Relaxed structures: amorphous Ti0.7Sr0.3O1.7 on 4H-SiC

The learned potential PET-MAD made the insulator by melting and quenching. DFT then relaxed each cell, the stacks only partly.

A cell of the glass alone (68 O, 12 Sr and 28 Ti atoms), relaxed in r2SCAN:
108
Lattice="11.6997 -0.0712 -0.0839 -0.0712 11.4868 0.0812 -0.0839 0.0812 11.9252" pbc="T T T"
O 3.46 4.354 0.042
O 10.808 0.833 0.115
O 6.053 8.559 0.056
Sr 6.817 10.969 0.146
O 1.864 1.465 0.198
O 2.28 10.443 0.217
Sr 1.247 3.893 0.667
O 4.784 1.282 0.813
Ti 4.427 5.494 1.043
O 3.703 7.18 1.293
O 6.246 6.441 1.438
O 9.92 5.233 1.629
O 4.229 9.783 1.809
Sr 9.682 2.074 1.896
Ti 5.296 8.258 1.937
O 8.001 0.27 1.968
O 0.554 10.76 1.999
O 11.548 7.907 2.173
Ti 2.544 10.232 2.272
O 4.385 4.662 2.625
O 9.355 9.359 2.588
O 0.499 2.44 2.693
Ti 11.189 6.168 2.669
O 1.003 5.313 2.826
O 6.66 9.378 2.861
Ti 11.105 9.467 2.942
O 2.666 0.384 3.006
O 7.753 3.036 2.963
Sr 7.803 5.486 3.033
Sr 4.588 2.261 3.06
Ti 0.798 0.839 3.278
Ti 8.111 10.519 3.272
O 10.617 0.118 3.358
O 5.03 7.648 3.636
O 2.074 9.066 3.607
Sr 3.003 6.412 3.959
O 10.503 6.021 4.296
O 8.364 0.515 4.687
O 9.9 2.546 4.721
Ti 7.891 2.635 4.658
Ti 6.402 8.391 4.715
O 7.489 7.079 4.764
O 11.384 9.301 4.756
O 6.169 1.926 4.881
Sr 0.3 3.975 4.959
Ti 10.33 0.825 5.091
O 0.583 1.013 5.119
O 7.446 4.388 5.141
O 7.955 9.573 5.069
Ti 1.515 9.253 5.434
O 2.61 4.621 5.559
O 3.741 2.121 5.862
O 3.007 10.227 5.955
O 5.827 10.929 5.99
O 1.802 7.643 6.138
Sr 9.49 7.58 6.072
O 5.379 8.4 6.293
Ti 5.363 1.31 6.418
Ti 7.889 10.924 6.386
Ti 3.782 3.889 6.623
O 5.208 5.055 6.622
O 9.763 11.456 6.723
Ti 6.941 4.463 6.886
O 8.166 2.916 6.975
Ti 4.559 9.825 7.001
Sr 1.92 0.743 7.21
O 0.587 2.917 7.231
O 8.018 5.908 7.432
O 0.842 9.716 7.409
O 7.183 0.631 7.576
O 5.66 2.736 7.588
O 8.281 9.443 7.578
O 4.246 0.254 7.695
Ti 1.736 8.253 8.017
O 2.99 3.897 8.336
O 0.594 5.718 8.273
O 3.358 8.851 8.352
Ti 1.133 3.948 8.5
Ti 7.696 2.144 8.551
O 10.383 7.756 8.656
O 5.69 9.98 8.759
Sr 10.371 10.243 8.795
O 7.199 4.124 9.12
Ti 7.297 9.163 9.092
Ti 8.132 5.694 9.253
Ti 5.115 0.323 9.354
O 9.341 1.729 9.377
Ti 11.399 6.599 9.498
O 9.85 5.268 9.609
O 7.216 7.367 9.663
O 1.231 7.866 9.751
O 6.459 1.405 9.966
O 3.717 1.486 10.005
Sr 4.799 3.709 10.032
O 0.245 0.393 10.072
O 0.475 3.205 10.057
O 8.202 10.065 10.261
Ti 10.78 1.954 10.442
O 4.547 10.832 10.916
O 5.135 6.077 11.007
Sr 3.467 8.582 10.953
O 8.08 5.743 11.41
O 11.421 6.046 11.39
Ti 6.562 6.939 11.536
Ti 3.521 0.705 11.665
O 10.175 3.358 11.669
Ti 9.857 5.149 11.665
Ti 0.695 0.165 11.871

A cell of the glass alone (68 O, 12 Sr and 28 Ti atoms), relaxed in r2SCAN:
108
Lattice="11.0338 -0.4306 0.0878 -0.4306 11.6871 -0.0808 0.0878 -0.0808 11.9622" pbc="T T T"
Ti 4.851 8.021 0.28
Ti 4.67 10.949 0.261
O 3.186 7.209 0.381
O 5.978 9.627 0.362
O 2.517 4.113 0.709
O 9.48 5.254 1.231
O 5.924 6.747 1.217
Sr 7.965 11.055 1.156
O 6.185 0.499 1.274
O 2.111 1.42 1.317
Ti 7.602 5.793 1.298
O 10.562 10.644 1.279
O 4.741 2.725 1.532
Sr 1 6.103 1.511
O 3.317 10.835 1.51
Ti 1.392 11.352 1.497
O 7.173 4.01 1.594
Ti 9.163 3.366 1.675
O 1.567 8.921 1.723
O 8.374 1.739 1.875
O -0.026 3.44 1.881
Ti 6.491 2.177 1.974
Ti 3.037 3.049 2.008
O 4.531 8.559 2.442
O 7.868 6.846 2.792
Ti 6.325 7.994 2.976
Ti 2.951 9.326 3.046
O 7.31 9.479 2.992
Sr 10.305 9.035 3.199
O 3.529 4.5 3.258
O 1.406 10.853 3.319
O 9.22 3.796 3.639
O -0.088 7.141 3.606
O 1.878 2.635 3.713
Ti 0.136 3.335 3.708
O 6.614 2.105 3.786
O 0.915 4.881 4.306
O 2.362 8.018 4.256
O 8.572 11.104 4.256
O 3.536 10.404 4.512
O 10.123 1.808 4.825
Ti 8.152 2.687 4.768
Ti 2.796 4.071 4.787
O 6.264 8.008 4.761
Ti 1.072 6.74 4.887
Sr 8.691 6.073 4.967
Ti 7.607 9.652 5.003
Sr 5.251 0.702 5.174
O 8.939 8.517 5.203
Ti 1.865 10.916 5.395
O -0.034 11.168 5.443
O 4.055 2.893 5.603
Ti 9.992 0.122 5.749
O 7.45 3.946 5.685
O 2.671 5.635 5.902
Sr 4.257 8.569 6.128
O 6.152 10.495 6.117
O 7.953 1.315 6.218
O -0.034 6.957 6.301
O 3.066 0.57 6.44
O 1.656 3.107 6.619
O 1.838 9.669 6.641
O 8.559 10.584 6.791
O 9.818 3.901 7.026
Ti 3.198 2.356 7.164
Sr 10.426 8.857 7.241
Ti 7.466 0.015 7.374
O 10.543 1.105 7.382
O 8.533 6.628 7.552
Ti 0.113 3.379 7.674
Ti 2.893 5.399 7.845
O 4.071 6.837 7.816
O 5.901 1.08 7.913
Ti 9.973 5.69 7.94
O 3.898 3.957 8
Sr 7.418 3.375 8.085
O 0.94 5.169 8.268
O 4.433 9.309 8.522
O 8.374 0.392 8.997
O 3.315 1.589 8.956
Sr 2.442 10.741 9.013
O -0.248 11.024 9.125
Ti 10.195 0.492 9.214
O 10.648 6.948 9.168
O 10.982 2.23 9.446
O 9.08 4.679 9.368
Ti 3.964 7.87 9.388
Ti 5.069 1.509 9.533
O 2.129 8.312 9.712
O 2.85 5.891 9.774
Sr 7.855 7.675 9.893
Ti 1.086 6.62 9.981
O 5.765 3.03 10.061
O 5.407 7.231 10.536
O 4.951 0.149 10.741
O 0.348 5.195 11.03
Ti 9.531 4.731 11.142
O 10.275 0.318 11.16
Ti 10.52 10.302 11.236
Sr 4.549 4.821 11.344
O 3.848 9.291 11.278
O 9.12 9.266 11.259
O 7.984 5.926 11.443
O 1.428 10.497 11.476
Sr 0.806 2.692 11.574
O 0.667 7.586 11.581
O 9.346 3.062 11.74
Ti 2.091 8.682 11.863

A cell of the glass alone (68 O, 12 Sr and 28 Ti atoms), relaxed in r2SCAN:
108
Lattice="11.6809 -0.003 0.29 -0.003 11.4133 -0.0939 0.29 -0.0939 11.6816" pbc="T T T"
O 8.2 9.224 0.134
O 5.669 7.103 0.382
O 11.084 8.93 0.481
O 5.138 0.602 0.863
O 3.41 2.619 1.115
Ti 5.412 2.512 1.197
O 3.599 9.25 1.186
Sr 1.006 7.477 1.257
O 5.181 4.441 1.376
Sr 7.685 4.717 1.359
Ti 3.376 4.627 1.498
O 6.084 9.408 1.452
O 0.65 2.376 1.733
O 1.274 5.04 1.679
O 10.406 5.943 1.685
Ti 4.568 7.728 1.725
Ti 11.32 4.307 1.893
Ti 4.253 10.899 1.914
Sr 10.301 0.911 2.041
O 3.334 6.473 2.124
O 8.185 11.174 2.09
O 2.707 0.364 2.192
O 9.57 3.312 2.205
Ti 7.718 9.481 2.237
O 8.644 7.865 2.371
Ti 2.206 2.122 2.619
O 6.418 2.432 2.601
O 2.955 3.759 3.221
Ti 9.672 6.708 3.271
O 5.389 7.73 3.402
O 5.129 11.015 3.539
O 8.502 5.312 3.636
O 11.526 7.357 3.848
O 3.24 9.334 3.923
O 11.152 4.377 3.977
Ti 9.54 3.589 4.083
O 7.183 9.603 4.193
Sr 7.219 0.846 4.277
O 9.55 1.773 4.308
Ti 5.083 9.261 4.332
O 10.044 9.942 4.274
O 1.728 1.615 4.421
Sr 1.668 5.4 4.406
O 9.209 7.567 4.987
Ti 11.054 8.725 5.031
O 0.792 9.82 5.195
Ti 8.419 9.234 5.526
Ti 2.549 9.423 5.601
Sr 11.115 0.731 5.812
Sr 7.359 6.057 5.775
O 8.632 3.885 5.869
Ti 2.629 1.9 5.958
O 4.541 8.954 6.016
O 2.316 7.546 6.062
O 2.987 11.232 6.238
O 2.186 3.615 6.378
O 8.746 10.825 6.365
O 4.493 2.019 6.541
O 4.977 6.101 6.55
O 11.046 3.066 6.851
O 7.364 8.469 6.87
O 10.365 8.792 6.86
Ti 3.966 7.389 7.166
O 1.408 1.394 7.321
Ti 9.555 3.89 7.44
O 6.096 10.919 7.535
O 8.882 5.75 7.792
Ti 5.134 0.968 7.927
Sr 4.284 4.212 7.906
O 2.172 9.436 7.908
Ti 0.751 3.184 8.012
Ti 9.607 10.159 7.977
Ti 2.259 11.217 8.018
Sr 0.483 7.634 8.071
O 10.574 0.263 8.182
Ti 6.53 9.272 8.358
O 3.011 6.377 8.455
O 4.923 8.396 8.479
O 8.627 2.823 8.613
O 11.101 4.65 8.784
O 5.918 2.27 8.939
O 3.784 0.371 9.006
O 2.071 3.881 9.031
O 8.174 10.15 9.063
O 6.638 4.929 9.225
Ti 8.219 6.088 9.41
O 10.831 9.564 9.489
O 7.317 7.676 9.632
O 11.725 2.141 9.658
Ti 7.287 3.328 9.737
O 1.37 11.325 9.766
Ti 11.268 0.357 9.933
Ti 2.504 5.897 10.199
O 0.674 6.249 10.283
O 9.894 6.947 10.271
Sr 3.522 9.521 10.337
O 5.967 9.766 10.412
Ti 10.843 5.144 10.537
O 8.799 4.732 10.612
Sr 1.956 2.442 10.994
O 2.907 7.364 11.048
Ti 10.159 8.696 10.994
Sr 7.682 0.133 11.335
O 10.192 0.35 11.336
O 3.275 4.634 11.296
Ti 6.801 8.457 11.283
O 7.038 2.633 11.472
O 11.472 3.907 11.688

A cell of the glass alone (68 O, 12 Sr and 28 Ti atoms), relaxed in r2SCAN:
108
Lattice="11.6677 0.0592 0.2175 0.0592 11.7828 -0.1548 0.2175 -0.1548 11.3286" pbc="T T T"
Ti 2.615 1.81 0.334
O 6.793 5.44 0.301
O 10.734 11.735 0.333
O 2.852 8.055 0.571
O 8.357 10.358 0.632
Ti 8.522 8.51 0.743
O 4.172 1.152 0.778
O 4.152 5.175 0.795
O 1.357 0.544 0.999
Ti 2.445 4.961 1.085
O 7.514 1.106 1.25
O 2.088 3.166 1.48
O 7.011 8.075 1.593
Sr 10.995 2.135 1.745
O 11.259 5.507 1.673
O 10.042 8.146 1.817
O 5.604 10.7 1.847
O 5.79 3.068 2.222
O 8.979 3.372 2.246
Ti 2.971 7.878 2.391
Sr 11.664 10.099 2.436
Ti 8.099 11.491 2.361
O 4.743 7.729 2.459
Ti 7.368 2.421 2.613
Sr 6.125 5.604 2.601
O 2.164 6.151 2.557
Ti 5.969 9.306 2.813
O 9.696 0.102 2.936
Ti 10.6 6.716 2.877
O 2.493 9.523 3.113
O 8.951 6.021 3.174
Sr 4.582 0.848 3.346
O 7.66 9.918 3.382
O 0.318 7.726 3.608
O 7.218 0.956 3.768
Ti 9.285 4.289 3.862
O 7.484 3.845 4.134
O 10.467 2.855 4.37
O 11.19 5.293 4.376
O 5.014 9.598 4.384
Ti 1.492 6.439 4.51
O 5.16 4.807 4.749
O 2.905 7.537 4.682
O 10.701 10.104 4.769
O 1.126 1.975 4.919
O 2.02 4.596 4.862
Ti 3.197 9.584 4.896
O 2.988 11.482 4.878
Ti 0.267 3.62 5.024
Sr 9.662 0.571 5.37
O 3.757 2.234 5.499
O 9.917 7.521 5.474
Ti 3.744 4.086 5.564
Ti 6.965 4.947 5.644
Sr 7.936 8.869 5.557
Ti 11.39 8.781 5.667
O 8.938 4.902 5.789
O 6.769 6.706 5.775
O 1.482 9.494 5.942
Ti 2.288 1.102 6
O 0.576 6.693 6.128
Ti 10.347 5.987 6.388
O 8.087 11.046 6.504
O 4.083 9.333 6.827
O 0.708 0.251 6.905
O 11.371 4.159 6.874
O 6.525 3.946 7.061
O 3.74 4.868 7.125
Sr 4.895 6.962 7.389
O 10.996 9.319 7.436
Ti 0.754 10.376 7.514
O 8.776 1.675 7.577
O 3.543 0.389 7.736
O 1.907 2.635 7.659
O 9.701 6.525 8.008
Ti 7.481 0.038 8.119
Ti 7.524 2.879 8.163
Sr 1.723 5.356 8.247
Ti 4.168 10.438 8.174
O 5.969 10.861 8.345
Sr 11.178 2.074 8.65
Ti 3.011 1.834 8.768
O 2.137 10.089 8.78
O 6.45 1.633 8.883
O 6.385 6.215 9.172
O 3.068 7.302 9.15
O 11.365 11.304 9.286
O 8.463 11.332 9.465
O 8.074 3.818 9.564
Ti 10.209 7.22 9.63
O 1.905 0.97 9.946
O 11.859 6.63 9.877
O 4.351 9.587 9.968
Ti 7.793 5.632 10.117
O 3.679 2.744 10.178
Ti 2.724 8.685 10.175
O 10.318 8.965 10.41
Ti 9.901 10.695 10.417
O 8.269 7.586 10.458
Ti 0.98 11.265 10.613
O 9.774 5.714 10.675
O 11.353 3.349 10.783
O 1.777 5.036 10.863
Sr 6.253 11.262 10.925
Sr 5.852 3.144 11.135
Ti 11.515 5.067 11.173
Sr 5.331 7.155 11.158
O 1.278 9.612 11.169

A cell of the glass alone (68 O, 12 Sr and 28 Ti atoms), relaxed in r2SCAN:
108
Lattice="11.5969 -0.1492 -0.1408 -0.1492 11.5359 0.0165 -0.1408 0.0165 11.7096" pbc="T T T"
Ti 6.078 1.11 -0.017
O 6.946 8.023 0.014
O 6.708 11.013 0.05
O 4.539 9.096 0.312
O 7.223 2.603 0.51
Ti 9.227 3.195 0.846
O 10.628 4.456 0.829
Ti 6.262 9.424 0.952
O 9.182 7.265 1.209
O 4.955 1.191 1.398
Ti 4.452 7.34 1.466
O 3.083 3.34 1.581
Ti 6.409 4.265 1.553
Ti 9.961 8.838 1.614
O 1.672 0.246 1.774
O 8.121 4.66 1.827
O 8.116 9.578 1.867
O 5.575 5.836 2.033
Sr 0.948 6.176 2.211
Ti 2.689 1.831 2.33
O 9.662 2.323 2.286
O 2.97 7.492 2.359
O 0.013 8.494 2.436
O 5.576 8.564 2.468
O 6.168 3.134 3.034
Sr 7.468 7.068 3.092
O 6.735 -0.036 3.165
Ti 5.632 1.404 3.268
Sr 2.793 9.79 3.288
O 10.085 10.034 3.329
Sr 11.15 0.773 3.483
O 1.466 2.343 3.532
Ti 8.103 10.429 3.557
O 3.779 0.984 3.659
Sr 9.826 4.335 3.833
O 0.597 4.771 4.074
O 10.162 6.965 4.054
Ti 11.033 8.633 4.255
O 7.495 9.167 4.513
O 8.839 0.202 4.895
Ti 1.655 3.678 4.989
O 1.063 9.17 4.96
O 8.022 5.758 5.146
O 5.634 1.524 5.179
O 3.053 4.553 5.511
Ti 3.934 0.925 5.729
O 3.716 10.692 5.676
Ti 9.394 6.67 5.849
O 2.296 1.776 5.932
O 9.535 2.749 5.94
O 9.982 8.635 5.895
O 11.301 0.645 5.987
O 10.602 5.341 6.132
Sr 6.338 10.634 6.121
Sr 6.934 3.565 6.16
Ti 9.359 0.853 6.46
O 0.673 3.585 6.709
O 7.549 1.284 7.153
Ti 0.859 1.683 7.181
Ti 10.397 3.875 7.239
O 6.94 8.618 7.256
Sr 1.83 9.774 7.357
O 4.581 1.073 7.594
O 9.167 10.891 7.617
O 8.619 4.426 7.717
Sr 2.489 5.137 7.747
Ti 9.596 9.059 7.717
O 9.242 7.064 7.753
O 1.649 0.483 8.288
O 10.882 2.033 8.303
O 11.197 9.14 8.32
Ti 6.317 1.241 8.521
O 6.288 3.211 8.575
O 6.406 10.833 8.744
O 2.733 2.857 8.781
O 10.816 4.81 8.895
Ti 6.657 9.013 8.884
Ti 8.896 5.673 9
Ti 3.256 1.204 9.127
O 4.448 5.464 9.071
O 2.342 8.11 9.142
O 3.488 10.588 9.266
O 5.101 8.171 9.532
O 8.46 8.947 9.53
O 7.365 6.53 9.765
O 7.371 1.518 10.07
Ti 11.295 1.851 10.139
O 4.904 1.516 10.224
Ti 5.346 6.347 10.221
Ti 3.448 9.101 10.169
Ti 6.975 3.414 10.256
Sr 8.789 11.229 10.349
O 8.544 4.225 10.431
O 9.905 6.53 10.495
Sr 0.299 8.224 10.47
O -0.104 0.222 10.846
O 0.634 3.426 10.81
Ti 11.16 4.867 10.848
O 2.443 1.19 10.917
Sr 3.109 4.034 11.05
Ti 8.562 7.688 11.094
O 9.845 2.059 11.165
O 5.798 4.557 11.296
O 0.926 6.013 11.388
O 1.915 9.738 11.386
O 4.011 6.548 11.504
O 9.894 9.203 11.563
Ti 1.368 11.415 11.675

A cell of the glass alone (68 O, 12 Sr and 28 Ti atoms), relaxed in r2SCAN:
108
Lattice="11.9046 0.4155 0.1288 0.4155 11.1798 -0.1925 0.1288 -0.1925 11.5585" pbc="T T T"
Ti 6.258 9.077 0.005
O 0.76 6.604 0.322
O 0.915 3.711 0.414
O 4.955 3.247 0.491
Ti 10.954 7.608 0.683
O 7.568 10.348 0.861
Ti 6.479 3.808 1.038
Sr 3.475 7.708 0.959
O 6.716 5.844 1.174
O 9.902 6.216 1.195
O 1.759 1.024 1.317
O 7.252 1.994 1.327
O 2.186 9.716 1.334
O 3.071 5.34 1.404
Sr 4.967 0.933 1.462
O 5.513 8.838 1.516
Ti 1.387 5.28 1.602
O 9.259 0.398 1.686
O 10.87 2.699 1.75
O 10.633 9.045 1.694
Ti 0.742 2.494 1.794
Ti 9.081 2.282 2.048
O 8.472 4.122 2.003
Ti 9.004 9.835 2.011
Ti 8.186 6.117 2.132
O 8.293 8.01 2.632
Ti 2.335 10.868 2.793
O 6.001 3.678 3.007
O 1.179 3.856 2.95
O 4.036 11.137 3.021
O 1.14 6.522 3.096
O 3.819 7.283 3.479
Sr 3.819 4.629 3.697
O 8.846 10.21 3.726
O 8.85 2.33 3.816
Ti 7.548 3.837 3.903
O 7.868 5.655 3.931
O 0.88 0.982 4.005
O 1.992 9.38 3.999
Ti 2.306 7.453 4.255
Ti 8.52 8.4 4.522
Sr 4.855 9.539 4.641
Sr 10.341 0.486 4.98
O 3.188 2.586 4.967
Sr 11.846 5.607 5.047
O 9.857 7.413 5.097
O 6.871 8.022 5.305
O 2.319 5.897 5.512
Ti 1.803 1.777 5.608
O 7.064 3.415 5.598
O 6.341 11.265 5.598
O 5.044 5.555 5.72
O 11.93 9.445 5.905
O 2.966 11.079 5.887
O 2.985 8.259 6.04
O 9.079 9.649 6.028
O 0.628 3.202 6.055
Ti 1.836 9.63 6.076
Ti 6.402 6.544 6.369
O 8.438 1.339 6.533
Ti 7.814 10.987 6.454
Sr 4.882 2.626 6.73
O 9.887 4.225 6.677
Ti 10.546 8.561 6.752
O 11.387 1.378 7.013
Ti 8.259 3.138 7.02
Ti 3.552 6.015 6.972
O 7.675 5.526 7.211
O 11.208 6.827 7.254
Ti 11.328 3.087 7.501
O 2.318 1.804 7.555
Ti 9.538 5.97 7.695
O 5.368 7.119 7.74
O 3.564 4.505 7.82
O 1.707 10.032 7.901
O 8.869 7.762 7.967
O 7.332 10.521 8.146
Ti 2.689 0.17 8.289
O 6.891 3.074 8.276
O 4.543 9.909 8.328
O 10.785 9.399 8.354
O 2.933 7.036 8.506
O 9.359 2.625 8.626
O 4.505 1.254 8.765
Ti 4.161 8.237 9.146
O 11.968 3.32 9.16
Ti 5.919 11.099 9.158
Sr 10.903 0.518 9.329
O 9.497 5.464 9.322
Sr 0.869 7.971 9.297
Ti 9.31 8.644 9.58
Sr 2.449 3.064 9.694
Sr 6.951 5.97 9.717
Ti 7.886 2.53 9.777
O 2.171 0.549 10.022
O 9.36 10.382 10.23
O 6.897 1.04 10.358
O 2.935 8.921 10.371
O 5.249 7.602 10.499
O 10.651 7.789 10.52
O 7.909 8.061 10.643
O 0.508 10.066 10.781
O 5.516 10.382 10.841
O 7.585 3.899 10.885
O 9.323 1.824 11.091
Sr 10.537 4.057 11.061
Ti 2.105 10.433 11.245
Ti 8.254 0.383 11.594
